Relaxed structures from a DFT study of Ta on Rh's site at the coherent twin boundary on (111) in Rh (Fm-3m)

They can include metastable forms and reference structures, such as a clean host or a free molecule. Learned potentials proposed many of the starting structures, and made any amorphous part.

A guest at one site (Rh191Ta), relaxed in r2SCAN:
192
Lattice="8.0634 -4.6554 0 0 9.3109 0 0 0 35.1183" pbc="T T T"
Rh 4.032 -2.328 -0.002
Rh 6.723 -2.333 -0.002
Ta 0 0 -0.002
Rh 2.681 0 -0.002
Rh 5.376 0 -0.002
Rh 1.341 2.322 -0.002
Rh 4.032 2.328 -0.002
Rh 6.723 2.333 -0.002
Rh 0 4.655 -0.002
Rh 2.688 4.655 -0.002
Rh 5.382 4.655 -0.002
Rh 1.341 6.989 -0.002
Rh 5.375 -3.103 2.194
Rh 1.344 -0.776 2.198
Rh 4.033 -0.779 2.197
Rh 6.721 -0.773 2.197
Rh 0 1.552 2.198
Rh 2.688 1.552 2.194
Rh 5.372 1.552 2.197
Rh 1.342 3.883 2.197
Rh 4.03 3.876 2.197
Rh 6.72 3.88 2.198
Rh 0 6.207 2.194
Rh 2.691 6.207 2.197
Rh 6.721 -3.88 4.395
Rh 2.703 -1.561 4.422
Rh 5.381 -1.554 4.393
Rh 1.342 0.775 4.395
Rh 4.027 0.772 4.393
Rh 6.718 0.782 4.393
Rh 0 3.121 4.422
Rh 2.682 3.102 4.393
Rh 5.36 3.095 4.422
Rh 1.345 5.437 4.393
Rh 4.036 5.427 4.393
Rh 0 7.761 4.395
Rh 4.034 -2.329 6.585
Rh 6.72 -2.328 6.587
Rh 0 0 6.579
Rh 2.687 0 6.587
Rh 5.376 0 6.583
Rh 1.344 2.327 6.587
Rh 4.029 2.326 6.585
Rh 6.72 2.328 6.587
Rh 0 4.659 6.585
Rh 2.688 4.655 6.583
Rh 5.376 4.656 6.587
Rh 1.343 6.984 6.587
Rh 5.375 -3.103 8.78
Rh 1.343 -0.776 8.782
Rh 4.031 -0.776 8.785
Rh 6.72 -0.776 8.785
Rh 0 1.551 8.782
Rh 2.688 1.552 8.78
Rh 5.376 1.552 8.785
Rh 1.344 3.879 8.785
Rh 4.032 3.88 8.785
Rh 6.72 3.88 8.782
Rh 0 6.207 8.78
Rh 2.688 6.207 8.785
Rh 4.031 -2.328 10.983
Rh 6.72 -2.328 10.982
Rh 0 0 10.981
Rh 2.688 0 10.982
Rh 5.376 0 10.981
Rh 1.344 2.328 10.982
Rh 4.032 2.328 10.983
Rh 6.719 2.328 10.982
Rh 0 4.655 10.983
Rh 2.688 4.655 10.981
Rh 5.376 4.655 10.982
Rh 1.344 6.983 10.982
Rh 6.72 -3.88 13.168
Rh 2.688 -1.552 13.169
Rh 5.375 -1.552 13.168
Rh 1.344 0.776 13.168
Rh 4.032 0.776 13.168
Rh 6.72 0.776 13.168
Rh 0 3.104 13.169
Rh 2.688 3.104 13.168
Rh 5.376 3.104 13.169
Rh 1.344 5.431 13.168
Rh 4.031 5.431 13.168
Rh 0 7.759 13.168
Rh 5.376 -3.104 15.363
Rh 1.344 -0.776 15.363
Rh 4.032 -0.776 15.363
Rh 6.72 -0.776 15.363
Rh 0 1.552 15.363
Rh 2.688 1.552 15.363
Rh 5.375 1.552 15.363
Rh 1.344 3.88 15.363
Rh 4.032 3.879 15.363
Rh 6.72 3.88 15.363
Rh 0 6.208 15.363
Rh 2.688 6.207 15.363
Rh 4.032 -2.328 17.557
Rh 6.72 -2.328 17.557
Rh 0 0 17.557
Rh 2.688 0 17.557
Rh 5.376 0 17.557
Rh 1.344 2.328 17.557
Rh 4.032 2.328 17.557
Rh 6.72 2.328 17.557
Rh 0 4.655 17.557
Rh 2.688 4.655 17.557
Rh 5.376 4.655 17.557
Rh 1.344 6.983 17.557
Rh 6.72 -3.88 19.751
Rh 2.688 -1.552 19.751
Rh 5.375 -1.552 19.751
Rh 1.344 0.776 19.751
Rh 4.032 0.776 19.751
Rh 6.72 0.776 19.751
Rh 0 3.103 19.751
Rh 2.688 3.104 19.751
Rh 5.376 3.104 19.751
Rh 1.344 5.431 19.751
Rh 4.032 5.432 19.751
Rh 0 7.759 19.751
Rh 5.376 -3.104 21.945
Rh 1.344 -0.776 21.946
Rh 4.032 -0.776 21.946
Rh 6.72 -0.776 21.946
Rh 0 1.552 21.946
Rh 2.688 1.552 21.945
Rh 5.375 1.552 21.946
Rh 1.344 3.88 21.946
Rh 4.031 3.879 21.946
Rh 6.72 3.88 21.946
Rh 0 6.207 21.945
Rh 2.688 6.207 21.946
Rh 4.032 -2.328 24.131
Rh 6.719 -2.328 24.132
Rh 0 0 24.133
Rh 2.688 0 24.132
Rh 5.376 0 24.133
Rh 1.344 2.328 24.132
Rh 4.031 2.328 24.131
Rh 6.72 2.328 24.132
Rh 0 4.656 24.131
Rh 2.688 4.655 24.133
Rh 5.376 4.656 24.132
Rh 1.344 6.983 24.132
Rh 6.72 -3.88 26.331
Rh 2.688 -1.552 26.334
Rh 5.376 -1.552 26.329
Rh 1.343 0.776 26.331
Rh 4.031 0.776 26.329
Rh 6.72 0.776 26.329
Rh 0 3.104 26.334
Rh 2.688 3.103 26.329
Rh 5.375 3.103 26.334
Rh 1.344 5.432 26.329
Rh 4.032 5.431 26.329
Rh 0 7.76 26.331
Rh 4.029 -2.326 28.528
Rh 6.72 -2.328 28.527
Rh 0 0 28.535
Rh 2.687 0 28.527
Rh 5.376 0 28.531
Rh 1.343 2.327 28.527
Rh 4.034 2.329 28.528
Rh 6.72 2.328 28.527
Rh 0 4.652 28.528
Rh 2.688 4.655 28.531
Rh 5.376 4.655 28.527
Rh 1.344 6.984 28.527
Rh 5.36 -3.095 30.692
Rh 1.342 -0.775 30.719
Rh 4.027 -0.772 30.72
Rh 6.718 -0.782 30.72
Rh 0 1.55 30.719
Rh 2.703 1.561 30.692
Rh 5.381 1.554 30.72
Rh 1.345 3.874 30.72
Rh 4.036 3.884 30.72
Rh 6.721 3.88 30.719
Rh 0 6.189 30.692
Rh 2.682 6.209 30.72
Rh 6.72 -3.88 32.915
Rh 2.688 -1.552 32.919
Rh 5.372 -1.552 32.917
Rh 1.344 0.776 32.915
Rh 4.033 0.779 32.917
Rh 6.721 0.773 32.917
Rh 0 3.104 32.919
Rh 2.691 3.103 32.917
Rh 5.375 3.103 32.919
Rh 1.342 5.428 32.917
Rh 4.03 5.435 32.917
Rh 0 7.759 32.915
